Relaxed point defects in HfCaN2 (P63/mmc)

Each is one defect in a periodic cell, named by the atoms that it adds and removes. Nearby atoms may have rearranged, and its site needn't be the most stable one. Unless it was free, the lattice is the bulk crystal's, which may come from another functional.

One N vacancy (Ca24Hf24N47), relaxed in r2SCAN:
95
Lattice="0 0 11.2517 9.7977 5.6567 0 -9.7977 5.6567 0" pbc="T T T"
Hf 0 5.642 0.01
Hf -6.545 5.664 0.01
Hf -3.284 5.676 0.003
Hf 3.284 5.676 0.003
Hf 6.545 5.664 0.01
Hf -4.873 8.491 0.003
Hf -1.641 8.46 0.003
Hf 1.641 8.46 0.003
Hf 4.873 8.491 0.003
N -3.258 1.892 1.184
N 3.258 1.892 1.184
N -4.903 4.716 1.189
N -1.635 4.704 1.184
N 1.635 4.704 1.184
N 4.903 4.716 1.189
N -3.266 7.542 1.19
N 0 7.537 1.189
N 3.266 7.542 1.19
N -1.623 10.374 1.184
N 1.623 10.374 1.184
Ca -6.531 3.77 2.82
Ca -3.262 3.769 2.808
Ca 3.262 3.769 2.808
Ca 6.531 3.77 2.82
Ca -4.897 6.6 2.82
Ca -1.634 6.601 2.82
Ca 1.634 6.601 2.82
Ca 4.897 6.6 2.82
Ca 0 9.433 2.808
Ca 0 3.807 2.855
Ca -8.133 6.581 2.855
Ca 8.133 6.581 2.855
N 0 1.886 4.409
N -8.164 4.715 4.436
N -4.898 4.714 4.435
N -1.631 4.714 4.436
N 1.631 4.714 4.436
N 4.898 4.714 4.435
N 8.164 4.715 4.436
N -6.532 7.541 4.436
N -3.266 7.542 4.433
N 0 7.543 4.435
N 3.266 7.542 4.433
N 6.532 7.541 4.436
Hf -4.9 2.829 5.623
Hf -1.635 2.83 5.631
Hf 1.635 2.83 5.631
Hf 4.9 2.829 5.623
Hf -6.526 5.653 5.629
Hf -3.267 5.657 5.623
Hf 0 5.663 5.629
Hf 3.267 5.657 5.623
Hf 6.526 5.653 5.629
Hf -1.633 8.484 5.623
Hf 1.633 8.484 5.623
Hf 0 11.311 5.631
N -1.633 0.943 6.821
N 1.633 0.943 6.821
N -6.53 3.771 6.816
N -3.262 3.769 6.82
N 0 3.772 6.821
N 3.262 3.769 6.82
N 6.53 3.771 6.816
N -4.898 6.598 6.816
N -1.632 6.601 6.816
N 1.632 6.601 6.816
N 4.898 6.598 6.816
N 0 9.432 6.82
Ca -8.155 4.711 8.419
Ca -4.9 4.714 8.434
Ca -1.631 4.724 8.419
Ca 1.631 4.724 8.419
Ca 4.9 4.714 8.434
Ca 8.155 4.711 8.419
Ca -6.524 7.535 8.419
Ca -3.266 7.542 8.433
Ca 0 7.541 8.434
Ca 3.266 7.542 8.433
Ca 6.524 7.535 8.419
Ca 0 1.886 8.452
N -1.612 0.955 10.089
N 1.612 0.955 10.089
N 0 3.747 10.089
N -6.528 3.768 10.062
N -3.254 3.764 10.06
N 3.254 3.764 10.06
N 6.528 3.768 10.062
N -4.895 6.598 10.062
N -1.634 6.604 10.062
N 1.634 6.604 10.062
N 4.895 6.598 10.062
N 0 9.442 10.06
Hf -1.716 2.876 11.191
Hf 1.716 2.876 11.191
Hf 0 11.217 11.191
